Relaxed structures: P4/mmm FePt(001) on F-43m ZnSe(110)

6 cells of FePt(001) on 2 of ZnSe(110), with [100] along [001]; the film is strained by +3.5% and −2.4% in the plane and −0.6% along its normal. The learned potential PET-MAD placed the film on the substrate, for up to three pairs of terminations. DFT then relaxed up to 6 Å on each side of the interface, with the rest of the substrate held and the rest of the film rigid, and the same atoms of each slab alone.

The interface (24 Fe, 24 Pt, 20 Se and 20 Zn atoms), relaxed in r2SCAN+rVV10:
88
Lattice="0 5.6447 0 -7.9828 0 0 0 0 46.08" pbc="T T F"
Se -3.995 4.357 6.555
Se -0.003 4.357 6.555
Zn -5.992 3.236 7.188
Zn -2 3.236 7.188
Zn -3.991 5.633 8.624
Zn 0.001 5.633 8.624
Se -5.988 1.408 8.725
Se -1.996 1.408 8.725
Zn -5.986 2.833 10.723
Zn -1.994 2.833 10.723
Se -3.991 4.252 10.68
Se 0 4.252 10.68
Zn -3.991 0 12.693
Zn 0 0 12.693
Se -5.987 1.411 12.693
Se -1.996 1.411 12.693
Zn -5.987 2.822 14.689
Zn -1.996 2.822 14.689
Se -3.991 4.234 14.689
Se 0 4.234 14.689
Zn -3.991 0 16.685
Zn 0 0 16.685
Se -5.987 1.411 16.685
Se -1.996 1.411 16.685
Zn -5.987 2.822 18.68
Zn -1.996 2.822 18.68
Se -3.991 4.234 18.68
Se 0 4.234 18.68
Se -1.993 1.356 20.615
Zn -7.951 0.011 20.668
Zn -4.02 0.013 20.668
Se -5.985 1.44 20.724
Zn -1.993 2.825 22.508
Se -7.981 4.222 22.637
Se -3.988 4.24 22.642
Zn -5.976 2.815 22.765
Se -2.274 1.735 24.705
Zn -3.362 4.838 24.921
Zn -0.538 4.794 24.926
Se -6.059 1.887 25.076
Fe -1.945 3.329 26.585
Fe -7.203 0.366 26.742
Fe -4.688 0.437 26.702
Fe -1.873 0.378 26.653
Fe -7.241 3.393 26.709
Fe -4.67 3.385 26.652
Pt -3.273 1.879 28.404
Pt -0.617 1.877 28.404
Pt -3.287 4.692 28.434
Pt -0.625 4.684 28.512
Pt -5.933 1.88 28.591
Pt -5.942 4.692 28.628
Fe -7.322 0.477 30.338
Fe -4.535 0.471 30.329
Fe -1.964 0.473 30.303
Fe -7.319 3.266 30.347
Fe -4.531 3.269 30.334
Fe -1.96 3.267 30.306
Pt -5.935 1.868 32.16
Pt -3.274 1.868 32.16
Pt -0.613 1.868 32.16
Pt -5.935 4.69 32.16
Pt -3.274 4.69 32.16
Pt -0.613 4.69 32.16
Fe -7.266 0.457 34.004
Fe -4.605 0.457 34.004
Fe -1.944 0.457 34.004
Fe -7.266 3.279 34.004
Fe -4.605 3.279 34.004
Fe -1.944 3.279 34.004
Pt -5.935 1.868 35.847
Pt -3.274 1.868 35.847
Pt -0.613 1.868 35.847
Pt -5.935 4.69 35.847
Pt -3.274 4.69 35.847
Pt -0.613 4.69 35.847
Fe -7.266 0.457 37.691
Fe -4.605 0.457 37.691
Fe -1.944 0.457 37.691
Fe -7.266 3.279 37.691
Fe -4.605 3.279 37.691
Fe -1.944 3.279 37.691
Pt -5.935 1.868 39.535
Pt -3.274 1.868 39.535
Pt -0.613 1.868 39.535
Pt -5.935 4.69 39.535
Pt -3.274 4.69 39.535
Pt -0.613 4.69 39.535

The strained slab of P4/mmm FePt(001) alone (24 Fe and 24 Pt atoms), relaxed in r2SCAN+rVV10:
48
Lattice="0 5.6447 0 -7.9828 0 0 0 0 25.92" pbc="T T F"
Fe -7.028 0.617 6.561
Fe -4.367 0.617 6.561
Fe -1.706 0.617 6.561
Fe -7.028 3.439 6.561
Fe -4.367 3.439 6.561
Fe -1.706 3.439 6.561
Pt -5.698 2.028 8.36
Pt -3.037 2.028 8.36
Pt -0.376 2.028 8.36
Pt -5.698 4.85 8.36
Pt -3.037 4.85 8.36
Pt -0.376 4.85 8.36
Fe -7.028 0.617 10.206
Fe -4.367 0.617 10.206
Fe -1.706 0.617 10.206
Fe -7.028 3.439 10.206
Fe -4.367 3.439 10.206
Fe -1.706 3.439 10.206
Pt -5.698 2.028 12.038
Pt -3.037 2.028 12.038
Pt -0.376 2.028 12.038
Pt -5.698 4.85 12.038
Pt -3.037 4.85 12.038
Pt -0.376 4.85 12.038
Fe -7.028 0.617 13.882
Fe -4.367 0.617 13.882
Fe -1.706 0.617 13.882
Fe -7.028 3.439 13.882
Fe -4.367 3.439 13.882
Fe -1.706 3.439 13.882
Pt -5.698 2.028 15.726
Pt -3.037 2.028 15.726
Pt -0.376 2.028 15.726
Pt -5.698 4.85 15.726
Pt -3.037 4.85 15.726
Pt -0.376 4.85 15.726
Fe -7.028 0.617 17.569
Fe -4.367 0.617 17.569
Fe -1.706 0.617 17.569
Fe -7.028 3.439 17.569
Fe -4.367 3.439 17.569
Fe -1.706 3.439 17.569
Pt -5.698 2.028 19.413
Pt -3.037 2.028 19.413
Pt -0.376 2.028 19.413
Pt -5.698 4.85 19.413
Pt -3.037 4.85 19.413
Pt -0.376 4.85 19.413
